Relaxed crystal structures

Zr16C (P-3m1), no spin, relaxed in r2SCAN:
{"group": "P-3m1", "cell": {"a": 6.532, "c": 10.389}, "sites": [["C", "1a", 0, 0, 0], ["Zr", "6i", 0.1645, 0.8355, 0.1256], ["Zr", "2d", "1/3", "2/3", 0.8656], ["Zr", "6i", 0.8331, 0.1669, 0.3773], ["Zr", "2d", "1/3", "2/3", 0.3734]]}

Zr16O (P-3m1), no spin, relaxed in r2SCAN:
{"group": "P-3m1", "cell": {"a": 6.506, "c": 10.335}, "sites": [["O", "1a", 0, 0, 0], ["Zr", "6i", 0.1659, 0.8341, 0.1258], ["Zr", "2d", "1/3", "2/3", 0.8713], ["Zr", "6i", 0.833, 0.167, 0.3748], ["Zr", "2d", "1/3", "2/3", 0.3738]]}

Zr6P2O (C2/m), relaxed in LDA:
{"group": "C2/m", "cell": {"a": 10.542, "b": 3.491, "c": 8.256, "beta": 92.31}, "sites": [["Zr", "4i", 0.0615, 0, 0.7461], ["Zr", "4i", 0.36, 0, 0.5579], ["Zr", "4i", 0.3638, 0, 0.9521], ["P", "4i", 0.2465, 0, 0.2512], ["O", "2a", 0, 0, 0]]}
